Relaxed crystal structures

AlZr3N2 (P63/mmc), relaxed in r2SCAN:
{"group": "P6_3/mmc", "cell": {"a": 3.227, "c": 19.819}, "sites": [["Al", "2b", 0, 0, 0.25], ["Zr", "2a", 0, 0, 0], ["Zr", "4f", "1/3", "2/3", 0.1336], ["N", "4f", "1/3", "2/3", 0.566]]}

ZrInAl (I41/amd), relaxed in r2SCAN:
{"group": "I4_1/amd", "origin": 2, "cell": {"a": 4.279, "c": 26.111}, "sites": [["Zr", "8e", 0, 0.25, 0.3008], ["In", "8e", 0, 0.25, 0.7912], ["Al", "8e", 0, 0.25, 0.1249]]}

ZrInAl (I41/amd), relaxed in PBEsol:
{"group": "I4_1/amd", "origin": 2, "cell": {"a": 4.247, "c": 25.917}, "sites": [["Zr", "8e", 0, 0.25, 0.3005], ["In", "8e", 0, 0.25, 0.7911], ["Al", "8e", 0, 0.25, 0.1249]]}

Zr10Al3Sb3 (P-62m), relaxed in r2SCAN:
{"group": "P-62m", "cell": {"a": 8.374, "c": 5.714}, "sites": [["Zr", "3f", 0.2498, 0, 0], ["Zr", "3g", 0.7547, 0, 0.5], ["Zr", "4h", "1/3", "2/3", 0.2432], ["Al", "3f", 0.611, 0, 0], ["Sb", "3g", 0.3961, 0, 0.5]]}

Zr10Al3Sb3 (Fmm2), relaxed in r2SCAN:
{"group": "Fmm2", "cell": {"a": 5.528, "b": 15.735, "c": 15.733}, "sites": [["Zr", "8d", 0.2465, 0, 0], ["Zr", "8c", 0, 0.1776, 0.0985], ["Zr", "8c", 0, 0.1818, 0.8905], ["Zr", "8c", 0, 0.1026, 0.3119], ["Zr", "8c", 0, 0.1024, 0.6775], ["Al", "8b", 0.25, 0.25, 0.2444], ["Al", "4a", 0, 0, 0.158], ["Sb", "4a", 0, 0, 0.8346], ["Sb", "8c", 0, 0.3367, -0.0046]]}

Zr10Al3Sb3 (Fmm2), relaxed in r2SCAN:
{"group": "Fmm2", "cell": {"a": 5.626, "b": 15.693, "c": 15.696}, "sites": [["Zr", "8d", 0.2543, 0, 0], ["Zr", "8c", 0, 0.1824, 0.1051], ["Zr", "8c", 0, 0.1775, 0.9083], ["Zr", "8c", 0, 0.0994, 0.3292], ["Zr", "8c", 0, 0.0999, 0.6832], ["Sb", "8b", 0.25, 0.25, 0.2569], ["Sb", "4a", 0, 0, 0.1672], ["Al", "4a", 0, 0, 0.8405], ["Al", "8c", 0, 0.3379, 0.0056]]}

Zr4AlN2 (Cmcm), relaxed in r2SCAN:
{"group": "Cmcm", "cell": {"a": 3.373, "b": 11.25, "c": 11.693}, "sites": [["Zr", "4a", 0, 0, 0], ["Zr", "4c", 0, 0.4177, 0.25], ["Zr", "8f", 0, 0.2615, 0.604], ["Al", "4c", 0, 0.1094, 0.25], ["N", "8f", 0, 0.3671, 0.0611]]}

Zr2ZnAl3 (R-3m), relaxed in r2SCAN:
{"group": "R-3m", "cell": {"a": 5.307, "c": 12.748}, "sites": [["Zr", "6c", 0, 0, 0.3756], ["Zn", "3a", 0, 0, 0], ["Al", "9d", 0.5, 0, 0.5]]}

Zr2ZnAl3 (Cmmm), relaxed in r2SCAN:
{"group": "Cmmm", "cell": {"a": 12.743, "b": 4.064, "c": 4.125}, "sites": [["Zr", "4g", 0.3446, 0, 0], ["Al", "4h", 0.171, 0, 0.5], ["Al", "2c", 0.5, 0, 0.5], ["Zn", "2a", 0, 0, 0]]}

Zr2Zn2Al (I4/mmm), relaxed in r2SCAN:
{"group": "I4/mmm", "cell": {"a": 3.039, "c": 19.196}, "sites": [["Al", "2a", 0, 0, 0], ["Zr", "4e", 0, 0, 0.3936], ["Zn", "4e", 0, 0, 0.2113]]}

Zr2Al3 (Cmmm), relaxed in r2SCAN:
{"group": "Cmmm", "cell": {"a": 4.36, "b": 13.613, "c": 3.118}, "sites": [["Zr", "4i", 0, 0.1136, 0], ["Al", "4j", 0, 0.3012, 0.5], ["Al", "2c", 0.5, 0, 0.5]]}
